Relaxed structures: P42/mnm IrO2(100) on P63/mmc Co(0001)

3 cells of IrO2(100) on 8 of Co(0001), with [010] along [1-100]; the film is strained by +4.1% and −4.4% in the plane and +0.8% along its normal. The learned potential PET-MAD placed the film on the substrate, for up to three pairs of terminations. DFT then relaxed up to 6 Å on each side of the interface, with the rest of the substrate held and the rest of the film rigid, and the same atoms of each slab alone.

The interface (48 Co, 18 Ir and 36 O atoms), relaxed in r2SCAN+rVV10:
102
Lattice="0 4.2717 0 -9.865 0 0 0 0 38.4" pbc="T T F"
Co -7.399 1.424 6.904
Co -4.933 1.424 6.904
Co -2.466 1.424 6.904
Co 0 1.424 6.904
Co -8.632 3.56 6.904
Co -6.166 3.56 6.904
Co -3.699 3.56 6.904
Co -1.233 3.56 6.904
Co -8.632 0.712 8.905
Co -6.166 0.712 8.905
Co -3.699 0.712 8.905
Co -1.233 0.712 8.905
Co -7.399 2.848 8.905
Co -4.933 2.848 8.905
Co -2.466 2.848 8.905
Co 0 2.848 8.905
Co -7.399 1.424 10.907
Co -4.933 1.424 10.907
Co -2.466 1.424 10.907
Co 0 1.424 10.907
Co -8.632 3.56 10.907
Co -6.166 3.56 10.907
Co -3.699 3.56 10.907
Co -1.233 3.56 10.907
Co -8.626 0.71 12.873
Co -6.165 0.7 12.893
Co -3.705 0.71 12.874
Co -1.233 0.723 12.857
Co -9.858 2.838 12.866
Co -7.395 2.834 12.897
Co -4.936 2.834 12.897
Co -2.473 2.838 12.866
Co -1.233 3.571 14.825
Co -9.848 1.398 14.937
Co -2.483 1.398 14.937
Co -8.623 3.581 14.908
Co -3.708 3.581 14.909
Co -7.388 1.416 14.998
Co -4.943 1.415 14.998
Co -6.165 3.57 14.985
Co -2.421 2.914 16.751
Co -0.044 2.914 16.751
Co -1.233 0.747 16.916
Co -7.457 2.885 16.887
Co -4.873 2.885 16.887
Co -8.667 0.694 17.014
Co -3.664 0.694 17.014
Co -6.165 0.646 17.119
O -1.233 2.028 18.346
O -7.814 1.836 18.453
O -4.516 1.836 18.453
Ir -6.165 2.897 19.162
Ir -9.43 2.951 19.163
Ir -2.9 2.951 19.163
O -1.232 3.852 19.903
O -7.789 3.782 19.959
O -4.541 3.782 19.96
O -9.455 1.65 20.69
O -6.165 1.643 20.725
O -2.875 1.65 20.69
Ir -1.232 0.764 21.443
Ir -7.806 0.753 21.459
Ir -4.523 0.753 21.459
O -9.457 4.175 22.259
O -6.165 4.178 22.277
O -2.873 4.175 22.259
O -7.813 2.037 22.912
O -4.517 2.038 22.912
O -1.232 2.034 22.912
Ir -9.455 2.877 23.722
Ir -6.165 2.875 23.726
Ir -2.875 2.877 23.722
O -7.809 3.698 24.561
O -4.521 3.698 24.561
O -1.232 3.698 24.561
O -9.453 1.561 25.16
O -6.165 1.561 25.16
O -2.876 1.561 25.16
Ir -7.809 0.741 25.988
Ir -4.52 0.741 25.988
Ir -1.232 0.741 25.988
O -9.454 4.184 26.823
O -6.165 4.184 26.823
O -2.877 4.184 26.823
O -7.809 2.047 27.436
O -4.521 2.047 27.436
O -1.232 2.047 27.436
Ir -9.452 2.882 28.274
Ir -6.164 2.882 28.274
Ir -2.876 2.882 28.274
O -7.809 3.754 29.07
O -4.521 3.754 29.07
O -1.232 3.754 29.07
O -9.457 1.597 29.722
O -6.169 1.597 29.722
O -2.88 1.597 29.722
Ir -7.814 0.69 30.544
Ir -4.526 0.69 30.544
Ir -1.237 0.69 30.544
O -9.455 0.103 31.478
O -6.166 0.103 31.478
O -2.878 0.103 31.478

The strained slab of P42/mnm IrO2(100) alone (18 Ir and 36 O atoms), relaxed in r2SCAN+rVV10:
54
Lattice="0 4.2717 0 -9.865 0 0 0 0 26.88" pbc="T T F"
O -7.81 2.172 6.89
O -4.522 2.172 6.89
O -1.233 2.172 6.89
Ir -9.454 2.857 7.771
Ir -6.166 2.857 7.771
Ir -2.877 2.857 7.771
O -7.81 3.741 8.58
O -4.522 3.741 8.58
O -1.233 3.741 8.58
O -9.454 1.639 9.254
O -6.166 1.639 9.254
O -2.877 1.639 9.253
Ir -7.81 0.754 10.03
Ir -4.521 0.754 10.03
Ir -1.233 0.754 10.03
O -9.454 4.195 10.858
O -6.165 4.195 10.858
O -2.877 4.195 10.858
O -7.81 2.063 11.487
O -4.522 2.064 11.487
O -1.233 2.064 11.487
Ir -9.454 2.892 12.312
Ir -6.166 2.892 12.312
Ir -2.877 2.892 12.312
O -7.81 3.715 13.145
O -4.521 3.715 13.145
O -1.233 3.715 13.145
O -9.454 1.578 13.744
O -6.166 1.578 13.744
O -2.877 1.578 13.744
Ir -7.81 0.758 14.572
Ir -4.521 0.758 14.572
Ir -1.233 0.758 14.572
O -9.455 4.201 15.407
O -6.166 4.201 15.407
O -2.878 4.201 15.407
O -7.81 2.064 16.02
O -4.521 2.064 16.02
O -1.233 2.064 16.02
Ir -9.453 2.899 16.858
Ir -6.165 2.899 16.858
Ir -2.876 2.899 16.858
O -7.81 3.771 17.654
O -4.521 3.771 17.654
O -1.233 3.771 17.654
O -9.458 1.614 18.306
O -6.17 1.614 18.306
O -2.881 1.614 18.306
Ir -7.815 0.707 19.128
Ir -4.527 0.707 19.128
Ir -1.238 0.707 19.128
O -9.456 0.12 20.062
O -6.167 0.12 20.062
O -2.879 0.12 20.062
